Relaxed point defects in SmOF (R-3m)

Each is one defect in a periodic cell, named by the atoms that it adds and removes. Nearby atoms may have rearranged, and its site needn't be the most stable one. Unless it was free, the lattice is the bulk crystal's, which may come from another functional.

Ta in place of one Sm atom (F22O22Sm21Ta, charge +1, atomic moments summing to 0.8 μB), loosely relaxed in HSE06:
66
Lattice="7.7964 -6.7519 0 -7.7964 -2.2506 6.4669 -1.9491 -7.8772 -6.4669" pbc="T T T"
F -0.018 -9.007 -5.729
Sm 3.886 -13.503 -4.711
Sm -1.95 -10.101 -4.678
Sm 1.937 -10.135 -4.657
O -1.963 -7.835 -4.087
O 1.914 -7.844 -4.068
O 1.995 -14.578 -4.046
O 3.893 -11.343 -4.037
O -0.054 -11.226 -4.034
O -0.021 -13.517 -2.357
O 1.988 -10.137 -2.395
O 5.846 -10.07 -2.389
O -1.948 -9.772 -2.317
O -0.172 -6.962 -2.246
O -3.729 -6.948 -2.229
Ta -1.952 -7.756 -1.979
Sm -3.932 -11.216 -1.754
Sm 0.024 -11.219 -1.753
Sm 3.931 -11.233 -1.764
Sm 5.85 -7.837 -1.813
Sm -5.867 -7.919 -1.747
Sm 1.968 -7.918 -1.747
Sm -0.016 -4.472 -1.749
F 1.995 -12.376 -0.79
F -1.967 -12.258 -0.8
F 1.877 -5.647 -0.778
F -1.938 -5.538 -0.782
F -5.839 -12.348 -0.724
F -7.784 -9.014 -0.68
F 3.891 -9.031 -0.726
F 0.002 -2.268 -0.713
F -4.153 -9.167 -0.593
F 0.259 -9.169 -0.592
F -1.946 -7.858 0.223
F -1.94 -14.576 0.69
F 5.85 -7.874 0.712
F 0.005 -4.483 0.747
F 3.842 -4.483 0.723
F -3.903 -11.352 0.82
F -0.002 -11.392 0.765
F -5.908 -7.82 0.752
F 2.034 -7.81 0.771
F -3.881 -4.485 0.757
Sm -1.948 -12.387 1.807
Sm -7.798 -8.998 1.766
Sm -3.924 -9.014 1.773
Sm 0.016 -9.007 1.756
Sm 3.899 -8.984 1.8
Sm -5.845 -5.641 1.805
Sm -1.945 -5.595 1.787
Sm 1.94 -5.616 1.823
O -1.943 -10.071 2.321
O -3.855 -6.78 2.339
O -0.041 -6.771 2.334
O 1.932 -10.125 2.351
O -1.902 -3.347 2.423
O -7.8 -6.829 2.458
O -3.898 -9.01 4.114
O 0.003 -8.987 4.108
O -5.839 -5.624 4.088
O -1.963 -5.618 4.098
O -3.943 -2.258 4.065
Sm -3.897 -6.756 4.664
Sm -0.022 -6.738 4.661
Sm -5.862 -3.377 4.666
F -1.961 -7.856 5.789

Ta in place of one Sm atom (F22O22Sm21Ta), loosely relaxed in HSE06:
66
Lattice="7.7964 -6.7519 0 -7.7964 -2.2506 6.4669 -1.9491 -7.8772 -6.4669" pbc="T T T"
F -0.026 -9 -5.763
Sm -1.908 -10.22 -4.751
Sm 3.824 -13.46 -4.658
Sm 1.941 -10.106 -4.648
O 0.01 -11.314 -4.099
O 3.905 -11.214 -4.127
O 1.997 -7.837 -4.128
O -1.936 -7.878 -4.016
O -4.099 -6.643 -2.458
O 0.019 -13.526 -2.368
O 5.871 -10.104 -2.397
O -1.956 -10.07 -2.324
O 2.005 -10.144 -2.344
Ta -1.344 -8.229 -2.255
O -0.053 -6.782 -2.327
Sm -3.944 -11.253 -1.761
Sm 0.082 -11.306 -1.806
Sm 3.943 -11.308 -1.781
Sm -5.795 -7.886 -1.801
Sm 2.031 -7.908 -1.82
Sm 5.846 -7.865 -1.795
Sm -0.033 -4.479 -1.776
F -1.921 -12.365 -0.752
F 1.936 -5.666 -0.759
F -5.855 -12.368 -0.706
F 1.92 -12.363 -0.682
F -7.783 -9.019 -0.699
F -0.084 -8.965 -0.741
F 3.933 -8.969 -0.712
F 0 -2.274 -0.707
F -4.08 -9.107 -0.643
F -1.933 -5.407 -0.619
F -1.943 -14.684 0.736
F -3.875 -11.294 0.726
F -0.004 -11.232 0.711
F 1.911 -7.923 0.674
F -5.87 -7.833 0.729
F 0.068 -4.501 0.732
F 3.89 -4.5 0.723
F -1.929 -7.864 0.829
F 5.93 -7.855 0.751
F -3.934 -4.484 0.756
Sm -7.7 -8.985 1.696
Sm -3.842 -8.975 1.73
Sm -1.95 -12.379 1.783
Sm -0.019 -8.991 1.815
Sm 3.912 -9.025 1.778
Sm -1.954 -5.651 1.769
Sm 1.953 -5.674 1.786
Sm -5.854 -5.614 1.802
O 3.873 -6.802 2.318
O -1.941 -10.136 2.372
O 1.936 -10.121 2.371
O -7.788 -6.797 2.382
O -3.913 -6.735 2.373
O 0.009 -6.745 2.391
O -1.892 -3.373 2.376
O -3.879 -9.003 4.083
O 0.001 -8.995 4.111
O -5.861 -5.618 4.111
O -1.962 -5.625 4.112
O -3.907 -2.29 4.063
Sm -3.903 -6.756 4.667
Sm -0.009 -6.736 4.683
Sm -5.845 -3.374 4.656
F -1.962 -7.871 5.734

Ta in place of one Sm atom (F22O22Sm21Ta, charge -1, atomic moments summing to 0.8 μB), relaxed in HSE06:
66
Lattice="7.7964 -6.7519 0 -7.7964 -2.2506 6.4669 -1.9491 -7.8772 -6.4669" pbc="T T T"
F 0.006 -9.019 -5.815
Sm -1.883 -10.169 -4.748
Sm 3.849 -13.472 -4.65
Sm 1.933 -10.105 -4.642
O 0.028 -11.331 -4.117
O 3.917 -11.218 -4.13
O -2.004 -7.835 -4.11
O 0.025 -13.518 -2.366
O 5.878 -10.109 -2.396
O -0.024 -6.77 -2.352
O -4.113 -6.637 -2.444
O 2.043 -10.169 -2.34
O -1.95 -10.103 -2.349
Ta -1.261 -8.28 -2.301
Sm 0.086 -11.258 -1.817
Sm 3.956 -11.315 -1.782
Sm -3.929 -11.242 -1.774
Sm -5.799 -7.878 -1.797
Sm 1.99 -7.937 -1.832
Sm 5.841 -7.869 -1.796
Sm -0.031 -4.494 -1.779
F -1.921 -12.354 -0.759
F 1.937 -5.668 -0.756
F -5.841 -12.372 -0.724
F 1.92 -12.356 -0.663
F -7.785 -9.024 -0.712
F 3.928 -8.986 -0.718
F 0.004 -2.267 -0.72
F -4.074 -9.106 -0.647
F -0.061 -8.991 -0.6
F -1.923 -5.418 -0.617
F -1.934 -14.64 0.696
F -3.865 -11.295 0.715
F -0.008 -11.262 0.733
F 1.941 -7.913 0.687
F 5.89 -7.88 0.71
F -5.87 -7.84 0.726
F 0.07 -4.496 0.73
F 3.889 -4.497 0.701
F -3.924 -4.49 0.756
F -1.942 -7.846 0.918
Sm -7.732 -9.033 1.704
Sm -3.846 -8.976 1.737
Sm -1.945 -12.387 1.779
Sm -0.023 -8.987 1.808
Sm 3.916 -9.022 1.772
Sm 1.965 -5.669 1.786
Sm -5.864 -5.628 1.798
Sm -1.946 -5.64 1.774
O -5.777 -10.096 2.319
O 3.882 -6.804 2.324
O -1.941 -10.144 2.374
O 1.936 -10.128 2.363
O -7.791 -6.806 2.381
O -3.922 -6.726 2.381
O 0.024 -6.737 2.39
O -1.894 -3.361 2.371
O -3.884 -9.005 4.084
O 0.001 -8.993 4.117
O -5.864 -5.623 4.113
O -1.954 -5.625 4.107
O -3.907 -2.288 4.06
Sm -5.844 -3.376 4.644
Sm -3.902 -6.761 4.669
Sm 0.005 -6.728 4.68
F -1.959 -7.87 5.729

Ta in place of one Sm atom (F22O22Sm21Ta, charge -2, atomic moments summing to 1.5 μB), loosely relaxed in HSE06:
66
Lattice="7.7964 -6.7519 0 -7.7964 -2.2506 6.4669 -1.9491 -7.8772 -6.4669" pbc="T T T"
F 0.021 -9.026 -5.831
Sm 3.837 -13.464 -4.651
Sm -1.874 -10.15 -4.694
Sm 1.904 -10.085 -4.622
O -2.045 -7.82 -4.168
O 0.048 -11.361 -4.126
O 3.912 -11.215 -4.122
O 0.016 -13.527 -2.365
O 5.863 -10.1 -2.39
Ta -1.205 -8.309 -2.409
O -4.113 -6.644 -2.435
O -1.992 -10.182 -2.308
O 2.05 -10.175 -2.324
O 0.021 -6.689 -2.301
Sm 3.949 -11.313 -1.782
Sm -3.921 -11.24 -1.772
Sm 0.061 -11.235 -1.827
Sm -5.809 -7.878 -1.788
Sm 1.958 -7.929 -1.839
Sm 5.834 -7.871 -1.789
Sm -0.029 -4.495 -1.771
F -5.846 -12.379 -0.72
F -1.917 -12.388 -0.733
F 1.906 -12.366 -0.659
F -7.795 -9.026 -0.704
F 3.917 -8.985 -0.715
F 1.976 -5.644 -0.725
F 0.001 -2.249 -0.712
F -4.097 -9.104 -0.637
F -0.051 -8.989 -0.621
F -1.937 -5.392 -0.598
F -1.948 -14.625 0.698
F -3.858 -11.297 0.709
F -0.013 -11.246 0.729
F 1.932 -7.913 0.691
F 5.85 -7.889 0.7
F -5.868 -7.832 0.741
F 0.069 -4.504 0.742
F 3.903 -4.495 0.698
F -3.951 -4.491 0.753
F -1.942 -7.84 0.9
Sm -3.847 -8.97 1.737
Sm -1.953 -12.387 1.78
Sm -7.746 -9.054 1.768
Sm -0.03 -8.985 1.797
Sm 3.91 -9.023 1.774
Sm 1.962 -5.67 1.786
Sm -5.877 -5.629 1.799
Sm -1.946 -5.633 1.775
O -5.738 -10.094 2.314
O 3.874 -6.805 2.331
O -1.941 -10.137 2.372
O 1.924 -10.126 2.364
O -7.805 -6.766 2.38
O -3.921 -6.718 2.381
O 0.017 -6.741 2.39
O -1.935 -3.374 2.364
O -3.877 -8.993 4.087
O -0.005 -8.994 4.113
O -5.856 -5.618 4.114
O -1.947 -5.633 4.111
O -3.922 -2.281 4.064
Sm -3.901 -6.756 4.674
Sm 0.01 -6.73 4.69
Sm -5.85 -3.373 4.654
F -1.954 -7.874 5.734

Mo in place of one Sm atom (F22MoO22Sm21, charge +3), loosely relaxed in r2SCAN:
66
Lattice="7.7964 -6.7519 0 -7.7964 -2.2506 6.4669 -1.9491 -7.8772 -6.4669" pbc="T T T"
F -0.05 -9.002 -5.735
Sm 3.838 -13.469 -4.843
Sm -1.945 -10.167 -4.788
Sm 1.917 -10.14 -4.642
O 2.053 -14.557 -4.015
O 3.896 -11.38 -4.031
O -0.076 -11.204 -3.979
O -1.975 -7.847 -4.02
O 1.849 -7.833 -4.033
O 2.028 -10.14 -2.367
O 5.853 -10.041 -2.43
O -0.003 -13.547 -2.342
O -1.944 -9.666 -2.185
O -0.383 -6.992 -2.175
Mo -1.949 -7.875 -2.097
O -3.507 -6.978 -2.137
Sm 5.854 -7.824 -1.837
Sm -4.013 -11.293 -1.69
Sm 0.134 -11.301 -1.694
Sm 3.978 -11.179 -1.727
Sm -5.881 -7.961 -1.729
Sm 2.01 -7.939 -1.701
Sm -0.024 -4.424 -1.739
F 2.079 -12.434 -0.83
F -1.959 -12.209 -0.832
F 1.81 -5.69 -0.835
F -5.879 -12.359 -0.691
F -7.774 -9.019 -0.691
F 3.918 -9.013 -0.709
F -0.013 -2.271 -0.702
F -4.16 -9.183 -0.596
F 0.284 -9.188 -0.596
F -1.914 -5.303 -0.611
F -1.929 -7.874 -0.084
F -1.948 -14.605 0.65
F 0.03 -11.442 0.735
F 5.888 -7.862 0.695
F -5.92 -7.832 0.726
F 3.812 -4.5 0.702
F -3.937 -11.372 0.816
F 2.068 -7.79 0.769
F -3.924 -4.456 0.78
F 0.092 -4.447 0.754
Sm -7.773 -8.974 1.656
Sm 0.036 -9.005 1.741
Sm -1.948 -12.384 1.767
Sm -3.954 -9.036 1.771
Sm 3.915 -8.984 1.794
Sm -5.829 -5.64 1.795
Sm -1.954 -5.567 1.777
Sm 1.939 -5.62 1.824
O -1.944 -10.054 2.257
O 1.93 -10.118 2.335
O -3.844 -6.801 2.3
O -0.055 -6.758 2.297
O -7.812 -6.875 2.46
O -1.858 -3.329 2.454
O -3.909 -9.027 4.114
O -0.002 -8.971 4.113
O -5.851 -5.617 4.083
O -2.001 -5.623 4.122
O -3.95 -2.274 4.072
Sm -0.041 -6.728 4.648
Sm -3.934 -6.769 4.656
Sm -5.875 -3.378 4.661
F -1.991 -7.849 5.768

Mo in place of one Sm atom (F22MoO22Sm21, charge +1, atomic moments summing to 1.9 μB), loosely relaxed in r2SCAN:
66
Lattice="7.7964 -6.7519 0 -7.7964 -2.2506 6.4669 -1.9491 -7.8772 -6.4669" pbc="T T T"
F -0.019 -9.013 -5.759
Sm 3.889 -13.501 -4.738
Sm -1.953 -10.135 -4.726
Sm 1.94 -10.126 -4.674
O 3.889 -11.33 -4.06
O -1.956 -7.866 -4.074
O 1.906 -7.841 -4.073
O 2.008 -14.58 -4.048
O -0.046 -11.223 -4.034
O 0.007 -13.511 -2.351
O 1.99 -10.137 -2.381
O 5.843 -10.092 -2.404
O -1.945 -9.821 -2.275
O -3.634 -6.907 -2.257
O -0.261 -6.92 -2.27
Mo -1.949 -7.88 -2.025
Sm -3.937 -11.248 -1.75
Sm 5.84 -7.851 -1.798
Sm 0.045 -11.238 -1.738
Sm 3.948 -11.242 -1.748
Sm -5.838 -7.914 -1.748
Sm 1.958 -7.909 -1.749
Sm -0.032 -4.492 -1.749
F 2.012 -12.391 -0.78
F -1.957 -12.289 -0.778
F 1.875 -5.661 -0.776
F -5.849 -12.352 -0.714
F -4.066 -9.117 -0.653
F -7.777 -9.01 -0.704
F 3.894 -9.023 -0.718
F -1.938 -5.437 -0.659
F -0.02 -2.269 -0.712
F 0.178 -9.108 -0.647
F -1.954 -7.87 0.459
F -1.939 -14.605 0.682
F 0.004 -11.365 0.727
F 5.85 -7.878 0.7
F -5.884 -7.834 0.719
F 2.022 -7.819 0.739
F 0.057 -4.48 0.735
F 3.842 -4.491 0.706
F -3.907 -11.325 0.767
F -3.921 -4.482 0.751
Sm -7.789 -9.001 1.732
Sm -3.89 -8.993 1.735
Sm -0.013 -8.989 1.727
Sm -1.949 -5.64 1.742
Sm -1.95 -12.381 1.777
Sm 3.9 -9 1.78
Sm -5.848 -5.63 1.788
Sm 1.946 -5.62 1.801
O -1.946 -10.099 2.322
O 1.924 -10.116 2.34
O -3.878 -6.767 2.349
O -0.016 -6.755 2.342
O -7.799 -6.827 2.43
O -1.895 -3.361 2.406
O -3.905 -9.009 4.108
O -0.015 -8.984 4.111
O -5.859 -5.625 4.096
O -1.966 -5.625 4.109
O -3.928 -2.261 4.069
Sm -3.909 -6.753 4.682
Sm -0.015 -6.737 4.676
Sm -5.873 -3.374 4.667
F -1.965 -7.862 5.779

Mo in place of one Sm atom (F22MoO22Sm21, charge -1, atomic moments summing to 3.5 μB), loosely relaxed in r2SCAN:
66
Lattice="7.7964 -6.7519 0 -7.7964 -2.2506 6.4669 -1.9491 -7.8772 -6.4669" pbc="T T T"
F 0.011 -9.02 -5.772
Sm -1.95 -10.179 -4.727
Sm 1.96 -10.124 -4.676
Sm 3.894 -13.501 -4.647
O -1.93 -7.885 -4.175
O 0.022 -11.275 -4.107
O 3.913 -11.236 -4.119
O 1.977 -7.868 -4.133
O 0.021 -13.517 -2.353
O -5.865 -10.156 -2.391
O -1.978 -10.227 -2.374
O 5.855 -10.105 -2.38
O -4.02 -6.686 -2.41
O 0.07 -6.682 -2.374
O 1.967 -10.13 -2.341
Mo -1.33 -8.238 -2.233
Sm 0.031 -11.294 -1.776
Sm 3.932 -11.307 -1.769
Sm -3.92 -11.247 -1.772
Sm -5.783 -7.887 -1.779
Sm 1.996 -7.875 -1.792
Sm 5.841 -7.871 -1.774
Sm -0.028 -4.497 -1.766
F -5.852 -12.381 -0.699
F -1.935 -12.396 -0.712
F 1.926 -12.369 -0.674
F -7.791 -9.014 -0.701
F -0.024 -8.997 -0.653
F 3.913 -8.986 -0.706
F 1.975 -5.63 -0.701
F -0.01 -2.248 -0.702
F -4.056 -9.11 -0.641
F -1.934 -5.431 -0.625
F -1.94 -14.635 0.706
F -3.878 -11.294 0.712
F -0.011 -11.24 0.706
F 1.936 -7.891 0.687
F 5.861 -7.881 0.708
F -5.867 -7.839 0.718
F -3.948 -4.496 0.724
F 0.06 -4.497 0.722
F 3.914 -4.502 0.719
F -1.948 -7.863 0.839
Sm -7.753 -8.974 1.731
Sm -3.862 -8.978 1.724
Sm -1.957 -5.653 1.746
Sm -1.953 -12.372 1.769
Sm -0.029 -8.98 1.78
Sm 3.891 -9.02 1.761
Sm -5.861 -5.611 1.786
Sm 1.968 -5.645 1.777
O 3.891 -6.788 2.332
O -1.954 -3.387 2.334
O -1.951 -10.132 2.365
O 1.924 -10.119 2.361
O -7.802 -6.743 2.353
O -3.922 -6.734 2.371
O 0.02 -6.735 2.375
O -3.889 -8.995 4.1
O -0.008 -8.995 4.119
O -5.857 -5.617 4.124
O -1.953 -5.633 4.112
Sm -3.9 -6.747 4.694
Sm -0.002 -6.741 4.698
Sm -5.851 -3.372 4.686
F -1.953 -7.873 5.755

Mo in place of one Sm atom (F22MoO22Sm21, charge -3, atomic moments summing to 1.9 μB), loosely relaxed in r2SCAN:
66
Lattice="7.7964 -6.7519 0 -7.7964 -2.2506 6.4669 -1.9491 -7.8772 -6.4669" pbc="T T T"
F 0.043 -8.994 -5.77
Sm 3.906 -13.542 -4.691
Sm 1.983 -10.126 -4.694
Sm -2.006 -10.065 -4.648
O -1.851 -7.771 -4.214
O 0.055 -11.219 -4.101
O 3.929 -11.242 -4.124
O 2.014 -7.902 -4.122
O 2.004 -10.123 -2.378
O 5.861 -10.098 -2.388
Mo -2.749 -8.38 -2.387
O -3.924 -6.637 -2.365
O 0.253 -6.618 -2.412
O 0.014 -13.491 -2.346
O -1.874 -10.263 -2.316
Sm -3.918 -11.191 -1.82
Sm 0.054 -11.236 -1.768
Sm 3.945 -11.244 -1.763
Sm -5.762 -7.927 -1.801
Sm 1.943 -7.871 -1.75
Sm 5.855 -7.876 -1.79
Sm -0.006 -4.532 -1.756
F -5.843 -12.39 -0.708
F -1.943 -12.392 -0.698
F 1.963 -12.372 -0.684
F -7.798 -8.993 -0.706
F 3.928 -9 -0.684
F 2.018 -5.583 -0.65
F -0.028 -2.226 -0.694
F 0.202 -9.09 -0.629
F -3.89 -9.015 -0.572
F -1.932 -5.414 -0.627
F 5.822 -7.862 0.628
F -1.928 -14.597 0.682
F -3.877 -11.261 0.69
F -0.004 -11.271 0.721
F -5.823 -7.854 0.716
F 1.988 -7.841 0.727
F -3.954 -4.49 0.724
F 0.048 -4.486 0.724
F 3.937 -4.476 0.701
F -1.931 -7.884 0.873
Sm 0.006 -8.973 1.73
Sm -1.941 -5.666 1.736
Sm -1.945 -12.381 1.752
Sm -7.734 -8.971 1.821
Sm -3.86 -8.983 1.788
Sm 3.979 -8.951 1.844
Sm -5.849 -5.594 1.78
Sm 1.947 -5.576 1.793
O -7.8 -6.702 2.345
O 3.83 -6.698 2.318
O -1.981 -3.482 2.299
O -1.936 -10.138 2.356
O 1.935 -10.113 2.362
O -3.923 -6.734 2.379
O 0.037 -6.738 2.366
O -3.869 -8.985 4.128
O -0.016 -8.981 4.108
O -5.849 -5.616 4.124
O -1.939 -5.647 4.104
O -4.011 -2.314 4.15
Sm -3.885 -6.729 4.696
Sm 0.025 -6.719 4.695
Sm -5.897 -3.377 4.71
F -1.936 -7.864 5.761

Mo in place of one Sm atom (F22MoO22Sm21, charge -2, atomic moments summing to 2.8 μB), relaxed in r2SCAN:
66
Lattice="7.7964 -6.7519 0 -7.7964 -2.2506 6.4669 -1.9491 -7.8772 -6.4669" pbc="T T T"
F 0.018 -9.022 -5.81
Sm -1.9 -10.144 -4.685
Sm 3.877 -13.49 -4.644
Sm 1.928 -10.101 -4.648
O -1.981 -7.855 -4.168
O 0.041 -11.34 -4.138
O 3.918 -11.226 -4.131
O 0.014 -13.52 -2.355
O 5.857 -10.097 -2.381
O -4.09 -6.658 -2.42
O -2.007 -10.239 -2.348
O 2.034 -10.164 -2.329
Mo -1.214 -8.304 -2.306
O 0.062 -6.646 -2.346
Sm 3.942 -11.311 -1.768
Sm -3.926 -11.244 -1.767
Sm 0.035 -11.236 -1.811
Sm -5.807 -7.881 -1.773
Sm 1.946 -7.906 -1.826
Sm 5.832 -7.869 -1.77
Sm -0.028 -4.486 -1.758
F -5.856 -12.383 -0.698
F -1.929 -12.4 -0.71
F 1.907 -12.365 -0.657
F -7.801 -9.022 -0.694
F 3.916 -8.982 -0.703
F 1.978 -5.633 -0.701
F -0.007 -2.238 -0.695
F -4.086 -9.109 -0.635
F -0.009 -9.009 -0.635
F -1.933 -5.405 -0.605
F -1.941 -14.635 0.703
F -3.868 -11.296 0.702
F -0.017 -11.237 0.71
F 1.931 -7.905 0.679
F 5.857 -7.881 0.704
F -5.877 -7.836 0.724
F -3.953 -4.497 0.727
F 0.061 -4.493 0.73
F 3.919 -4.504 0.704
F -1.934 -7.85 0.851
Sm -3.849 -8.968 1.719
Sm -1.952 -12.378 1.765
Sm -7.761 -9.034 1.775
Sm -0.029 -8.983 1.782
Sm 3.897 -9.023 1.756
Sm 1.965 -5.664 1.769
Sm -5.875 -5.623 1.781
Sm -1.949 -5.639 1.752
O -5.755 -10.097 2.303
O 3.883 -6.803 2.325
O -1.954 -3.381 2.338
O -1.946 -10.132 2.365
O 1.921 -10.125 2.356
O -7.807 -6.747 2.359
O -3.921 -6.722 2.369
O 0.016 -6.739 2.38
O -3.886 -8.99 4.098
O -0.009 -8.994 4.119
O -5.855 -5.616 4.125
O -1.952 -5.635 4.118
O -3.927 -2.281 4.073
Sm -3.902 -6.753 4.695
Sm 0.007 -6.734 4.705
Sm -5.854 -3.373 4.679
F -1.951 -7.874 5.752

Mo in place of one Sm atom (F22MoO22Sm21, atomic moments summing to 2.8 μB), loosely relaxed in r2SCAN:
66
Lattice="7.7964 -6.7519 0 -7.7964 -2.2506 6.4669 -1.9491 -7.8772 -6.4669" pbc="T T T"
F -0.031 -8.992 -5.743
Sm 3.869 -13.499 -4.684
Sm -1.953 -10.098 -4.673
Sm 1.944 -10.126 -4.688
O 3.895 -11.291 -4.09
O -0.046 -11.226 -4.077
O 1.962 -7.869 -4.116
O -1.96 -7.81 -4.031
O -0.019 -13.49 -2.355
O -5.877 -10.14 -2.391
O 1.978 -10.146 -2.392
O 5.849 -10.126 -2.369
O -1.945 -9.885 -2.306
O -0.026 -6.863 -2.312
O -3.895 -6.834 -2.315
Mo -1.952 -7.78 -1.967
Sm 3.909 -11.28 -1.77
Sm -3.904 -11.202 -1.764
Sm -0.002 -11.2 -1.757
Sm -5.861 -7.893 -1.755
Sm 1.961 -7.904 -1.762
Sm 5.848 -7.868 -1.789
Sm -0.004 -4.526 -1.76
F -1.961 -12.323 -0.751
F -1.945 -5.655 -0.787
F -5.848 -12.352 -0.716
F 1.947 -12.356 -0.718
F -7.804 -9.013 -0.693
F 3.912 -9.025 -0.707
F 1.936 -5.625 -0.72
F -0.006 -2.265 -0.7
F -4.074 -9.096 -0.64
F 0.217 -9.124 -0.614
F -1.939 -7.897 0.493
F -1.941 -14.623 0.704
F -3.889 -11.314 0.743
F -0.017 -11.336 0.741
F 5.868 -7.858 0.718
F -5.885 -7.842 0.732
F 2 -7.83 0.732
F -3.877 -4.506 0.716
F -0.009 -4.495 0.716
F 3.867 -4.484 0.715
Sm -3.879 -9.002 1.737
Sm -0.012 -9 1.738
Sm -1.947 -5.64 1.745
Sm -1.948 -12.393 1.782
Sm -7.773 -9.006 1.788
Sm 3.893 -8.997 1.774
Sm -5.848 -5.63 1.779
Sm 1.938 -5.618 1.791
O -1.944 -10.119 2.341
O 1.937 -10.127 2.339
O -3.878 -6.764 2.339
O -0.02 -6.762 2.341
O -7.794 -6.793 2.404
O 3.897 -6.739 2.373
O -1.913 -3.359 2.379
O -3.888 -9.001 4.109
O -0.007 -8.996 4.11
O -5.849 -5.631 4.101
O -1.954 -5.612 4.094
Sm -3.891 -6.751 4.679
Sm -0.012 -6.742 4.685
Sm -5.865 -3.377 4.679
F -1.957 -7.862 5.776

Mo in place of one Sm atom (F22MoO22Sm21, charge +2, atomic moments summing to 0.9 μB), loosely relaxed in r2SCAN:
66
Lattice="7.7964 -6.7519 0 -7.7964 -2.2506 6.4669 -1.9491 -7.8772 -6.4669" pbc="T T T"
F -0.033 -9.012 -5.746
Sm 3.871 -13.491 -4.797
Sm -1.946 -10.145 -4.765
Sm 1.929 -10.139 -4.659
O -1.987 -7.869 -4.064
O 1.889 -7.843 -4.066
O 2.045 -14.563 -4.012
O 3.893 -11.364 -4.042
O -0.061 -11.211 -4
O 2.012 -10.133 -2.379
O 5.849 -10.053 -2.426
O -0.004 -13.538 -2.34
O -0.321 -6.959 -2.259
O -1.892 -9.725 -2.197
Mo -1.985 -7.897 -2.052
O -3.527 -6.922 -2.148
Sm 5.841 -7.835 -1.823
Sm -3.987 -11.282 -1.716
Sm 0.103 -11.272 -1.711
Sm 3.967 -11.187 -1.733
Sm -5.88 -7.95 -1.72
Sm 1.963 -7.911 -1.735
Sm -0.031 -4.478 -1.748
F 2.054 -12.417 -0.819
F -1.961 -12.239 -0.821
F 1.845 -5.672 -0.81
F -5.862 -12.358 -0.707
F -7.78 -9.02 -0.689
F 3.892 -9.013 -0.72
F -0.017 -2.283 -0.701
F -4.138 -9.171 -0.626
F 0.296 -9.176 -0.59
F -1.923 -5.294 -0.604
F -1.935 -7.873 0.079
F -1.942 -14.598 0.661
F 0.017 -11.417 0.729
F 5.855 -7.881 0.686
F -5.909 -7.833 0.728
F 3.822 -4.498 0.704
F -3.922 -11.362 0.792
F 2.062 -7.787 0.768
F -3.933 -4.456 0.777
F 0.091 -4.462 0.757
Sm -7.796 -8.996 1.725
Sm -3.932 -9.017 1.744
Sm 0.014 -8.994 1.731
Sm -1.947 -12.387 1.768
Sm 3.905 -8.986 1.789
Sm -5.841 -5.638 1.794
Sm -1.947 -5.59 1.757
Sm 1.945 -5.615 1.819
O -1.946 -10.067 2.275
O 1.916 -10.114 2.337
O -3.851 -6.787 2.31
O -0.043 -6.758 2.316
O -7.806 -6.842 2.439
O -1.871 -3.341 2.438
O -3.909 -9.017 4.104
O -0.014 -8.978 4.117
O -5.852 -5.625 4.088
O -1.989 -5.628 4.118
O -3.952 -2.275 4.072
Sm -3.926 -6.769 4.664
Sm -0.033 -6.735 4.664
Sm -5.883 -3.383 4.666
F -1.983 -7.857 5.788

Mo in place of one Sm atom (F22MoO22Sm21, charge +3), loosely relaxed in HSE06:
66
Lattice="7.7964 -6.7519 0 -7.7964 -2.2506 6.4669 -1.9491 -7.8772 -6.4669" pbc="T T T"
F -0.054 -9 -5.716
Sm 3.826 -13.464 -4.843
Sm -1.944 -10.177 -4.781
Sm 1.916 -10.138 -4.624
O 2.062 -14.553 -3.999
O 3.897 -11.391 -4.02
O -0.079 -11.202 -3.961
O -1.974 -7.841 -4.022
O 1.847 -7.827 -4.023
O 2.039 -10.141 -2.377
O 5.856 -10.023 -2.439
O -0.009 -13.556 -2.345
O -1.944 -9.643 -2.202
O -3.491 -6.986 -2.154
O -0.401 -7.001 -2.19
Mo -1.951 -7.873 -2.119
Sm -4.029 -11.3 -1.699
Sm 0.151 -11.307 -1.699
Sm 3.991 -11.165 -1.738
Sm -5.893 -7.976 -1.733
Sm 2.02 -7.946 -1.71
Sm -0.027 -4.408 -1.744
F 2.092 -12.441 -0.859
F -1.961 -12.195 -0.853
F 1.801 -5.695 -0.856
F -5.884 -12.364 -0.704
F -7.775 -9.023 -0.689
F 3.919 -9.012 -0.722
F -0.009 -2.267 -0.706
F -4.179 -9.196 -0.604
F 0.305 -9.198 -0.601
F -1.912 -5.282 -0.618
F -1.931 -7.874 -0.094
F -1.949 -14.605 0.658
F 0.036 -11.456 0.749
F 5.89 -7.861 0.711
F -5.922 -7.825 0.741
F 3.804 -4.501 0.717
F -3.941 -11.381 0.837
F 2.078 -7.784 0.79
F -3.925 -4.45 0.8
F 0.098 -4.443 0.777
Sm -7.762 -8.968 1.661
Sm 0.038 -9.006 1.744
Sm -1.947 -12.382 1.781
Sm -3.952 -9.034 1.776
Sm 3.912 -8.986 1.812
Sm -5.827 -5.637 1.814
Sm -1.955 -5.566 1.787
Sm 1.934 -5.624 1.85
O 1.925 -10.116 2.346
O -1.941 -10.047 2.261
O -3.841 -6.802 2.307
O -0.063 -6.761 2.308
O -7.814 -6.885 2.476
O -1.853 -3.329 2.465
O -3.906 -9.03 4.098
O -0.002 -8.972 4.096
O -5.848 -5.617 4.074
O -2.003 -5.625 4.111
O -3.962 -2.282 4.064
Sm -1.941 -10.061 4.608
Sm -3.93 -6.776 4.633
Sm -0.048 -6.735 4.631
Sm -5.882 -3.379 4.643
F -1.995 -7.85 5.766
